Relaxed surfaces of HoRh3C (Pm-3m)

Miller indices refer to the conventional cell with roughly a = 4.1 Å. A slab's termination, or an adsorbate's site, needn't be the most stable one. Unless it was free, the lattice is the bulk crystal's, which may come from another functional.

A (100) slab (2 C, 2 Ho and 6 Rh atoms), relaxed in RPBE with the first 5 atoms held:
10
Lattice="4.1894 0 0 0 4.1894 0 0 0 21.6241" pbc="T T F"
Ho 0 0 6.445
Rh 2.095 2.095 6.537
Rh 2.095 0 8.515
Rh 0 2.095 8.515
C 2.095 2.095 8.515
Rh 2.095 2.095 10.609
Ho 0 0 10.668
Rh 2.095 0 12.612
Rh 0 2.095 12.612
C 2.095 2.095 12.755

A (100) slab (2 C, 2 Ho and 6 Rh atoms), relaxed in RPBE with the first 5 atoms held:
10
Lattice="4.1894 0 0 0 4.1894 0 0 0 21.6241" pbc="T T F"
C 2.095 2.095 6.384
Rh 2.095 0 6.536
Rh 0 2.095 6.536
Ho 0 0 8.515
Rh 2.095 2.095 8.515
Rh 2.095 0 10.643
Rh 0 2.095 10.643
C 2.095 2.095 10.617
Rh 2.095 2.095 12.601
Ho 0 0 12.705

A (100) slab with N added as an adsorbate (4 C, 4 Ho, 1 N and 12 Rh atoms), relaxed in RPBE with the first 10 atoms held:
21
Lattice="4.1894 4.1894 0 -4.1894 4.1894 0 0 0 21.6241" pbc="T T F"
C -2.095 2.095 6.384
C 2.095 2.095 6.384
Rh 0 2.095 6.536
Rh -2.095 4.189 6.536
Rh 2.095 4.189 6.536
Rh 0 6.284 6.536
Ho 0 0 8.515
Rh -2.095 2.095 8.515
Rh 2.095 2.095 8.515
Ho 0 4.189 8.515
Rh 0 6.284 10.509
C -2.089 2.095 10.622
C 2.089 2.095 10.622
Rh -2.095 4.189 10.634
Rh 2.095 4.189 10.634
Rh 0 2.095 10.735
Rh -1.854 6.284 12.573
Rh 1.854 6.284 12.573
Ho 0 0.11 12.915
Ho 0 4.079 12.915
N 0 6.284 13.549

A (100) slab with N added as an adsorbate (4 C, 4 Ho, 1 N and 12 Rh atoms), relaxed in RPBE with the first 10 atoms held:
21
Lattice="4.1894 4.1894 0 -4.1894 4.1894 0 0 0 21.6241" pbc="T T F"
Ho 0 0 6.445
Ho 0 4.189 6.445
Rh -2.095 2.095 6.537
Rh 2.095 2.095 6.537
C -2.095 2.095 8.515
Rh 0 2.095 8.515
C 2.095 2.095 8.515
Rh -2.095 4.189 8.515
Rh 2.095 4.189 8.515
Rh 0 6.284 8.515
Rh -2.084 2.105 10.609
Rh 2.087 2.087 10.55
Ho -0.008 4.181 10.689
Ho 4.186 4.186 10.651
Rh 2.113 4.167 12.606
Rh -0.022 6.302 12.606
Rh -0.103 2.049 12.682
Rh -2.14 4.087 12.682
C 2.083 6.273 12.734
C 2.309 2.309 13.393
N 1.491 1.491 13.92
